Relaxed crystal structures

Bi4Te5S (Cm), relaxed in vdW-DF-cx:
{"group": "Cm", "cell": {"a": 20.35, "b": 4.325, "c": 7.474, "beta": 97.16}, "sites": [["Bi", "2a", 0, 0, 0], ["Bi", "2a", 0.2064, 0, 0.4117], ["Bi", "2a", 0.4981, 0, 0.5215], ["Bi", "2a", 0.7012, 0, 0.9124], ["Te", "2a", 0.1021, 0, 0.7069], ["Te", "2a", 0.2905, 0, 0.1006], ["Te", "2a", 0.5982, 0, 0.2122], ["Te", "2a", 0.7917, 0, 0.6143], ["Te", "2a", 0.9135, 0, 0.314], ["S", "2a", 0.4328, 0, 0.8208]]}

Bi2S3 (Pnma), relaxed in vdW-DF-cx:
{"group": "Pnma", "cell": {"a": 11.154, "b": 3.977, "c": 10.972}, "sites": [["Bi", "4c", 0.5049, 0.25, 0.1747], ["Bi", "4c", 0.6664, 0.75, 0.4679], ["S", "4c", 0.6228, 0.75, 0.0575], ["S", "4c", 0.7181, 0.25, 0.3038], ["S", "4c", 0.4496, 0.75, 0.3705]]}

Bi2S3 (R-3m), relaxed in vdW-DF-cx:
{"group": "R-3m", "cell": {"a": 4.006, "c": 27.691}, "sites": [["Bi", "6c", 0, 0, 0.4003], ["S", "3a", 0, 0, 0], ["S", "6c", 0, 0, 0.2138]]}

Bi2Se3 (Pnma), relaxed in vdW-DF-cx:
{"group": "Pnma", "cell": {"a": 11.676, "b": 4.115, "c": 11.452}, "sites": [["Bi", "4c", 0.5031, 0.25, 0.1713], ["Bi", "4c", 0.6616, 0.75, 0.4617], ["Se", "4c", 0.6267, 0.75, 0.0556], ["Se", "4c", 0.72, 0.25, 0.2988], ["Se", "4c", 0.4443, 0.75, 0.3667]]}

BiSbSe3 (Pnma), relaxed in vdW-DF-cx:
{"group": "Pnma", "cell": {"a": 11.611, "b": 4.055, "c": 11.488}, "sites": [["Bi", "4c", 0.5004, 0.25, 0.1675], ["Sb", "4c", 0.6543, 0.75, 0.4562], ["Se", "4c", 0.6295, 0.75, 0.0578], ["Se", "4c", 0.7147, 0.25, 0.3018], ["Se", "4c", 0.4431, 0.75, 0.3702]]}

BiAsSe3 (R-3), relaxed in vdW-DF-cx:
{"group": "R-3", "cell": {"a": 6.963, "c": 19.773}, "sites": [["Bi", "6c", 0, 0, 0.3591], ["As", "6c", 0, 0, 0.1825], ["Se", "18f", 0.3402, 0.0592, 0.0807]]}

BiAsSe3 (P21/c), relaxed in vdW-DF-cx:
{"group": "P2_1/n", "cell": {"a": 12.878, "b": 9.819, "c": 4.093, "beta": 87.92}, "sites": [["Bi", "4e", 0.24, 0.1618, 1.0054], ["As", "4e", 0.4759, 0.3205, 0.389], ["Se", "4e", 0.3933, 0.1019, 0.4909], ["Se", "4e", 0.3434, 0.4134, 0.0227], ["Se", "4e", 0.1068, 0.3014, 0.5309]]}

BiSbSeS2 (Pnma), relaxed in vdW-DF-cx:
{"group": "Pnma", "cell": {"a": 11.385, "b": 3.962, "c": 11.195}, "sites": [["Bi", "4c", 0.5002, 0.25, 0.1747], ["Sb", "4c", 0.6513, 0.75, 0.4594], ["Se", "4c", 0.6314, 0.75, 0.0606], ["S", "4c", 0.705, 0.25, 0.3104], ["S", "4c", 0.4475, 0.75, 0.3757]]}

Bi2Se2S (Pnma), relaxed in vdW-DF-cx:
{"group": "Pnma", "cell": {"a": 11.644, "b": 4.057, "c": 11.265}, "sites": [["Bi", "4c", 0.5027, 0.25, 0.1767], ["Bi", "4c", 0.657, 0.75, 0.4708], ["Se", "4c", 0.6258, 0.75, 0.057], ["Se", "4c", 0.7185, 0.25, 0.3037], ["S", "4c", 0.452, 0.75, 0.371]]}

Bi2SeS2 (Pnma), relaxed in vdW-DF-cx:
{"group": "Pnma", "cell": {"a": 11.408, "b": 4.014, "c": 11.076}, "sites": [["Bi", "4c", 0.5038, 0.25, 0.1707], ["Bi", "4c", 0.6625, 0.75, 0.4732], ["S", "4c", 0.6199, 0.75, 0.0571], ["Se", "4c", 0.7239, 0.25, 0.3009], ["S", "4c", 0.4539, 0.75, 0.3701]]}
